Relaxed structures: P-421m AgYTe2(100) on Pnma SnSe(100)

3 cells of AgYTe2(100) on 5 of SnSe(100), with [001] along [001]; the film is strained by −0.5% and −3.8% in the plane and +2.5% along its normal. The learned potential PET-MAD placed the film on the substrate, for up to three pairs of terminations. DFT then relaxed up to 6 Å on each side of the interface, with the rest of the substrate held and the rest of the film rigid, and the same atoms of each slab alone.

The interface (21 Ag, 40 Se, 40 Sn, 42 Te and 21 Y atoms), relaxed in r2SCAN+rVV10:
164
Lattice="0 4.6081 0 -20.561 0 0 0 0 64" pbc="T T F"
Sn -17.493 4.126 7.569
Sn -13.381 4.126 7.569
Sn -9.268 4.126 7.569
Sn -5.156 4.126 7.569
Sn -1.044 4.126 7.569
Se -19.549 2.27 7.874
Se -15.437 2.27 7.874
Se -11.324 2.27 7.874
Se -7.212 2.27 7.874
Se -3.1 2.27 7.874
Se -17.494 4.575 10.271
Se -13.382 4.575 10.271
Se -9.27 4.575 10.271
Se -5.158 4.575 10.271
Se -1.046 4.575 10.271
Sn -19.551 1.81 10.573
Sn -15.439 1.81 10.573
Sn -11.327 1.81 10.573
Sn -7.215 1.81 10.573
Sn -3.103 1.81 10.573
Sn -17.477 2.869 13.333
Sn -13.365 2.869 13.333
Sn -9.252 2.869 13.333
Sn -5.14 2.869 13.333
Sn -1.028 2.869 13.333
Se -19.533 0.089 13.668
Se -15.421 0.089 13.668
Se -11.309 0.089 13.668
Se -7.196 0.089 13.668
Se -3.084 0.089 13.668
Se -17.477 2.393 16.058
Se -13.365 2.393 16.058
Se -9.252 2.393 16.058
Se -5.14 2.393 16.058
Se -1.028 2.393 16.058
Sn -19.533 0.565 16.393
Sn -15.421 0.565 16.393
Sn -11.309 0.565 16.393
Sn -7.196 0.565 16.393
Sn -3.084 0.565 16.393
Sn -17.477 4.043 19.076
Sn -13.365 4.043 19.076
Sn -9.252 4.043 19.076
Sn -5.14 4.043 19.076
Sn -1.028 4.043 19.076
Se -19.533 2.216 19.411
Se -15.421 2.216 19.411
Se -11.309 2.216 19.411
Se -7.196 2.216 19.411
Se -3.084 2.216 19.411
Se -17.477 4.519 21.801
Se -13.365 4.519 21.801
Se -9.252 4.519 21.801
Se -5.14 4.519 21.801
Se -1.028 4.519 21.801
Sn -19.533 1.739 22.136
Sn -15.421 1.739 22.136
Sn -11.309 1.739 22.136
Sn -7.196 1.739 22.136
Sn -3.084 1.739 22.136
Sn -17.467 2.802 24.815
Sn -5.125 2.793 24.849
Sn -13.356 2.78 24.907
Sn -9.239 2.784 24.852
Sn -1.023 2.779 24.901
Se -19.53 0.017 25.206
Se -15.407 0.019 25.21
Se -11.299 0.017 25.16
Se -7.184 0.014 25.216
Se -3.07 0.02 25.172
Se -17.474 2.329 27.493
Se -9.24 2.319 27.542
Se -5.129 2.32 27.541
Se -13.351 2.314 27.62
Se -1.014 2.318 27.614
Sn -11.285 0.448 27.855
Sn -19.508 0.484 27.883
Sn -15.433 0.482 27.897
Sn -7.184 0.495 27.887
Sn -3.076 0.456 27.877
Te -17.529 2.065 31.077
Te -10.781 2.117 31.085
Te -3.893 2.1 31.056
Y -18.648 4.38 32.662
Y -11.838 4.43 32.708
Y -4.965 4.412 32.681
Ag -9.185 1.79 33.239
Ag -2.343 1.79 33.246
Ag -16.021 1.734 33.282
Te -20.278 2.094 34.095
Te -6.572 2.118 34.113
Te -13.424 2.138 34.152
Te -16.905 4.244 35.077
Te -10.03 4.265 35.06
Te -3.185 4.26 35.06
Ag -18.919 1.022 36.463
Ag -12.05 1.014 36.475
Ag -5.203 1.018 36.468
Y -15.382 1.899 36.478
Y -8.519 1.91 36.467
Y -1.662 1.91 36.459
Te -14.016 4.242 37.938
Te -7.162 4.242 37.938
Te -0.309 4.242 37.938
Te -17.456 2.272 38.646
Te -10.602 2.272 38.646
Te -3.748 2.272 38.646
Y -18.851 0.011 40.123
Y -11.998 0.011 40.123
Y -5.144 0.011 40.123
Ag -15.423 0.925 40.112
Ag -8.569 0.925 40.112
Ag -1.715 0.925 40.112
Te -20.246 2.268 41.588
Te -13.392 2.268 41.588
Te -6.538 2.268 41.588
Te -16.807 4.239 42.298
Te -9.954 4.239 42.298
Te -3.1 4.239 42.298
Ag -18.838 0.974 43.766
Ag -11.984 0.974 43.766
Ag -5.131 0.974 43.766
Y -15.412 1.89 43.774
Y -8.558 1.89 43.774
Y -1.705 1.89 43.774
Te -14.016 4.242 45.241
Te -7.162 4.242 45.241
Te -0.309 4.242 45.241
Te -17.456 2.272 45.949
Te -10.602 2.272 45.949
Te -3.748 2.272 45.949
Y -18.851 0.011 47.426
Y -11.998 0.011 47.426
Y -5.144 0.011 47.426
Ag -15.423 0.925 47.414
Ag -8.569 0.925 47.414
Ag -1.715 0.925 47.414
Te -20.246 2.268 48.891
Te -13.392 2.268 48.891
Te -6.538 2.268 48.891
Te -16.807 4.239 49.601
Te -9.954 4.239 49.601
Te -3.1 4.239 49.601
Ag -18.775 1.013 51.034
Ag -11.921 1.013 51.034
Ag -5.067 1.013 51.034
Y -15.464 1.913 51.072
Y -8.61 1.913 51.072
Y -1.757 1.913 51.072
Te -13.944 4.258 52.466
Te -7.091 4.258 52.466
Te -0.237 4.258 52.466
Te -17.419 2.077 53.386
Te -10.565 2.077 53.386
Te -3.711 2.077 53.386
Ag -14.789 1.768 54.258
Ag -7.935 1.768 54.258
Ag -1.082 1.768 54.258
Y -19.024 4.368 54.83
Y -12.17 4.368 54.83
Y -5.317 4.368 54.83
Te -20.055 2.056 56.437
Te -13.201 2.056 56.437
Te -6.348 2.056 56.437

The strained slab of P-421m AgYTe2(100) alone (21 Ag, 42 Te and 21 Y atoms), relaxed in r2SCAN+rVV10:
84
Lattice="0 4.6081 0 -20.561 0 0 0 0 38.4" pbc="T T F"
Te -17.605 2.047 6.501
Te -10.753 2.048 6.501
Te -3.9 2.049 6.501
Y -18.653 4.366 8.127
Y -11.8 4.368 8.127
Y -4.946 4.368 8.126
Ag -16.041 1.762 8.684
Ag -9.187 1.763 8.683
Ag -2.339 1.773 8.687
Te -20.277 2.084 9.555
Te -13.423 2.086 9.556
Te -6.569 2.087 9.556
Te -16.883 4.245 10.505
Te -10.029 4.245 10.504
Te -3.175 4.247 10.504
Ag -18.901 1.011 11.908
Ag -12.047 1.009 11.908
Ag -5.194 1.01 11.908
Y -15.366 1.9 11.9
Y -8.512 1.9 11.899
Y -1.658 1.901 11.9
Te -14.013 4.237 13.367
Te -7.159 4.237 13.367
Te -0.306 4.237 13.367
Te -17.453 2.267 14.075
Te -10.599 2.267 14.075
Te -3.746 2.267 14.075
Ag -15.42 0.92 15.541
Ag -8.566 0.92 15.541
Ag -1.712 0.92 15.541
Y -18.848 0.006 15.553
Y -11.995 0.006 15.553
Y -5.141 0.006 15.553
Te -20.243 2.263 17.018
Te -13.389 2.263 17.018
Te -6.535 2.263 17.018
Te -16.804 4.234 17.728
Te -9.951 4.234 17.728
Te -3.097 4.234 17.728
Ag -18.835 0.969 19.195
Ag -11.981 0.969 19.195
Ag -5.128 0.969 19.195
Y -15.409 1.885 19.203
Y -8.555 1.885 19.203
Y -1.702 1.885 19.203
Te -14.013 4.237 20.67
Te -7.159 4.237 20.67
Te -0.306 4.237 20.67
Te -17.453 2.267 21.378
Te -10.599 2.267 21.378
Te -3.746 2.267 21.378
Ag -15.42 0.92 22.844
Ag -8.566 0.92 22.844
Ag -1.712 0.92 22.844
Y -18.848 0.006 22.855
Y -11.995 0.006 22.855
Y -5.141 0.006 22.855
Te -20.243 2.263 24.321
Te -13.389 2.263 24.321
Te -6.535 2.263 24.321
Te -16.804 4.234 25.031
Te -9.951 4.234 25.031
Te -3.097 4.234 25.031
Ag -18.772 1.008 26.464
Ag -11.918 1.008 26.464
Ag -5.064 1.008 26.464
Y -15.461 1.907 26.502
Y -8.607 1.907 26.502
Y -1.754 1.907 26.502
Te -13.941 4.253 27.895
Te -7.088 4.253 27.895
Te -0.234 4.253 27.895
Te -17.416 2.072 28.816
Te -10.562 2.072 28.816
Te -3.708 2.072 28.816
Ag -14.786 1.763 29.688
Ag -7.933 1.763 29.688
Ag -1.079 1.763 29.688
Y -19.021 4.363 30.259
Y -12.167 4.363 30.259
Y -5.314 4.363 30.259
Te -20.052 2.051 31.866
Te -13.198 2.051 31.866
Te -6.345 2.051 31.866
